Relaxed structures: P63mc AlN(11-20) on P-421m BaSe3(001)

2 cells of AlN(11-20) on 1 of BaSe3(001), with [1-10-1] along [100]; the film is strained by +3.9% and −3.8% in the plane and +0.5% along its normal. The learned potential PET-MAD placed the film on the substrate, for up to three pairs of terminations. DFT then relaxed up to 6 Å on each side of the interface, with the rest of the substrate held and the rest of the film rigid, and the same atoms of each slab alone.

The interface (48 Al, 12 Ba, 48 N and 36 Se atoms), relaxed in r2SCAN+rVV10:
144
Lattice="7.3075 0 0 0 7.3075 0 0 0 57.6" pbc="T T F"
Se 5.935 2.296 6.865
Se 1.35 5.029 6.874
Se 7.296 3.659 8.254
Ba 7.306 0.019 8.789
Ba 3.65 3.667 8.786
Se 3.659 0.01 9.639
Se 2.22 1.436 10.875
Se 5.088 5.875 10.867
Se 5.886 2.237 11.041
Se 1.414 5.074 11.038
Se 0 3.654 12.342
Ba 0 0 13.067
Ba 3.654 3.654 13.067
Se 3.654 0 13.791
Se 2.256 1.397 15.123
Se 5.051 5.91 15.123
Se 5.91 2.256 15.239
Se 1.397 5.051 15.239
Se 0 3.654 16.571
Ba 0 0 17.296
Ba 3.654 3.654 17.296
Se 3.654 0 18.02
Se 2.256 1.397 19.352
Se 5.051 5.91 19.352
Se 5.91 2.256 19.468
Se 1.397 5.051 19.468
Se 0 3.654 20.8
Ba 0 0 21.524
Ba 3.654 3.654 21.524
Se 3.654 0 22.248
Se 2.256 1.397 23.58
Se 5.051 5.91 23.58
Se 5.91 2.256 23.696
Se 1.397 5.051 23.696
Se 0 3.654 25.028
Ba 0 0 25.753
Ba 3.654 3.654 25.753
Se 3.679 7.29 26.489
Se 2.22 1.441 27.674
Se 5.077 5.903 27.84
Se 5.92 2.228 28.02
Se 1.45 5.071 28.037
Se 0.036 3.635 29.299
Ba 0.166 0.005 30.047
Ba 3.691 3.519 30.029
Se 3.444 0.376 30.842
Se 1.719 1.937 32.211
Se 5.482 5.495 32.246
Al 3.67 0.816 33.414
N 4.988 2.075 33.638
Al 7.3 4.54 33.734
N 1.357 5.747 33.651
N 4.421 6.315 33.693
Al 6.655 1.515 33.836
N 0.618 2.817 33.816
Al 3 5.119 33.836
N 2.637 0.859 35.13
N 6.854 0.29 35.207
Al 1.843 2.568 35.211
Al 4.886 3.154 35.157
N 3.191 3.93 35.215
Al 1.256 6.84 35.151
N 6.228 4.552 35.27
Al 5.503 6.253 35.263
Al 3.659 0.765 36.732
Al 6.726 1.359 36.79
N 5.022 2.131 36.763
N 0.802 2.698 36.785
Al 0.018 4.407 36.783
Al 3.064 5.006 36.79
N 1.369 5.791 36.761
N 4.427 6.368 36.781
N 6.849 0.298 38.333
N 2.624 0.879 38.32
Al 1.849 2.578 38.34
Al 4.902 3.177 38.326
N 3.198 3.954 38.335
N 6.272 4.535 38.34
Al 5.493 6.237 38.337
Al 1.25 6.835 38.325
Al 3.671 0.757 39.892
Al 6.728 1.355 39.893
N 5.025 2.129 39.892
N 0.792 2.71 39.892
Al 0.018 4.411 39.892
Al 3.074 5.009 39.893
N 1.371 5.783 39.892
N 4.446 6.364 39.892
N 6.852 0.302 41.451
N 2.619 0.883 41.451
Al 1.845 2.584 41.451
Al 4.901 3.182 41.451
N 3.198 3.956 41.451
N 6.273 4.537 41.451
Al 5.498 6.238 41.451
Al 1.248 6.836 41.451
Al 3.671 0.757 43.009
Al 6.728 1.355 43.009
N 5.025 2.129 43.009
N 0.792 2.71 43.009
Al 0.018 4.411 43.009
Al 3.074 5.009 43.009
N 1.371 5.783 43.009
N 4.446 6.364 43.009
N 6.852 0.302 44.568
N 2.619 0.883 44.567
Al 1.845 2.584 44.567
Al 4.901 3.182 44.568
N 3.198 3.956 44.568
N 6.273 4.537 44.567
Al 5.498 6.238 44.567
Al 1.248 6.836 44.568
Al 3.673 0.756 46.12
Al 6.726 1.357 46.12
N 5.023 2.127 46.122
N 0.789 2.707 46.121
Al 0.02 4.41 46.12
Al 3.072 5.011 46.12
N 1.369 5.781 46.122
N 4.443 6.361 46.121
N 6.845 0.309 47.68
N 2.625 0.877 47.68
Al 1.847 2.58 47.662
Al 4.896 3.186 47.662
N 3.192 3.962 47.68
N 6.278 4.531 47.68
Al 5.501 6.234 47.662
Al 1.242 6.839 47.662
N 5.014 2.119 49.242
N 0.779 2.699 49.24
N 1.36 5.773 49.242
N 4.432 6.353 49.24
Al 3.668 0.738 49.276
Al 6.705 1.353 49.276
Al 0.015 4.391 49.276
Al 3.052 5.007 49.276
Al 2.024 2.548 50.602
Al 4.862 3.365 50.605
Al 5.678 6.202 50.602
Al 1.208 7.019 50.605
N 6.819 0.26 50.767
N 2.571 0.852 50.767
N 3.165 3.913 50.767
N 6.225 4.506 50.767

The strained slab of P63mc AlN(11-20) alone (48 Al and 48 N atoms), relaxed in r2SCAN+rVV10:
96
Lattice="7.3075 0 0 0 7.3075 0 0 0 30.24" pbc="T T F"
N 5.008 2.098 6.56
N 0.766 2.687 6.56
N 1.354 5.751 6.559
N 4.42 6.34 6.559
Al 3.865 0.729 6.724
Al 6.705 1.544 6.725
Al 0.211 4.383 6.725
Al 3.051 5.197 6.724
N 6.853 0.301 8.098
N 2.623 0.877 8.098
Al 1.855 2.57 8.058
Al 4.892 3.187 8.059
N 3.199 3.955 8.098
N 6.277 4.53 8.098
Al 5.509 6.224 8.058
Al 1.238 6.841 8.059
Al 3.686 0.758 9.674
Al 6.735 1.364 9.674
N 5.031 2.144 9.66
N 0.813 2.709 9.66
Al 0.032 4.412 9.674
Al 3.081 5.018 9.674
N 1.377 5.798 9.66
N 4.467 6.363 9.66
N 6.862 0.309 11.225
N 2.631 0.885 11.225
Al 1.856 2.588 11.221
Al 4.911 3.187 11.221
N 3.208 3.963 11.225
N 6.285 4.539 11.225
Al 5.51 6.242 11.221
Al 1.257 6.841 11.221
Al 3.684 0.763 12.783
Al 6.74 1.361 12.783
N 5.038 2.135 12.783
N 0.804 2.716 12.783
Al 0.03 4.417 12.783
Al 3.087 5.015 12.783
N 1.384 5.789 12.783
N 4.458 6.369 12.783
N 6.864 0.308 14.341
N 2.631 0.889 14.341
Al 1.857 2.59 14.341
Al 4.914 3.188 14.341
N 3.211 3.962 14.341
N 6.285 4.542 14.341
Al 5.511 6.244 14.341
Al 1.26 6.842 14.341
Al 3.684 0.763 15.899
Al 6.74 1.361 15.9
N 5.038 2.135 15.9
N 0.804 2.716 15.899
Al 0.03 4.417 15.899
Al 3.087 5.015 15.9
N 1.384 5.789 15.9
N 4.458 6.369 15.899
N 6.864 0.308 17.458
N 2.631 0.889 17.458
Al 1.857 2.59 17.458
Al 4.914 3.188 17.458
N 3.211 3.962 17.458
N 6.285 4.542 17.458
Al 5.511 6.244 17.458
Al 1.26 6.842 17.458
Al 3.686 0.762 19.011
Al 6.738 1.363 19.011
N 5.035 2.133 19.012
N 0.802 2.712 19.012
Al 0.032 4.415 19.011
Al 3.084 5.017 19.011
N 1.381 5.787 19.012
N 4.455 6.366 19.012
N 6.858 0.314 20.571
N 2.637 0.883 20.571
Al 1.859 2.585 20.552
Al 4.908 3.191 20.552
N 3.204 3.968 20.571
N 6.291 4.536 20.571
Al 5.513 6.239 20.552
Al 1.254 6.845 20.552
N 5.026 2.125 22.133
N 0.791 2.705 22.131
N 1.372 5.779 22.133
N 4.445 6.359 22.131
Al 3.681 0.743 22.167
Al 6.718 1.359 22.166
Al 0.027 4.397 22.167
Al 3.064 5.013 22.166
Al 2.037 2.554 23.493
Al 4.874 3.371 23.496
Al 5.691 6.208 23.493
Al 1.22 7.024 23.496
N 6.831 0.265 23.658
N 2.583 0.858 23.657
N 3.178 3.919 23.658
N 6.237 4.511 23.657
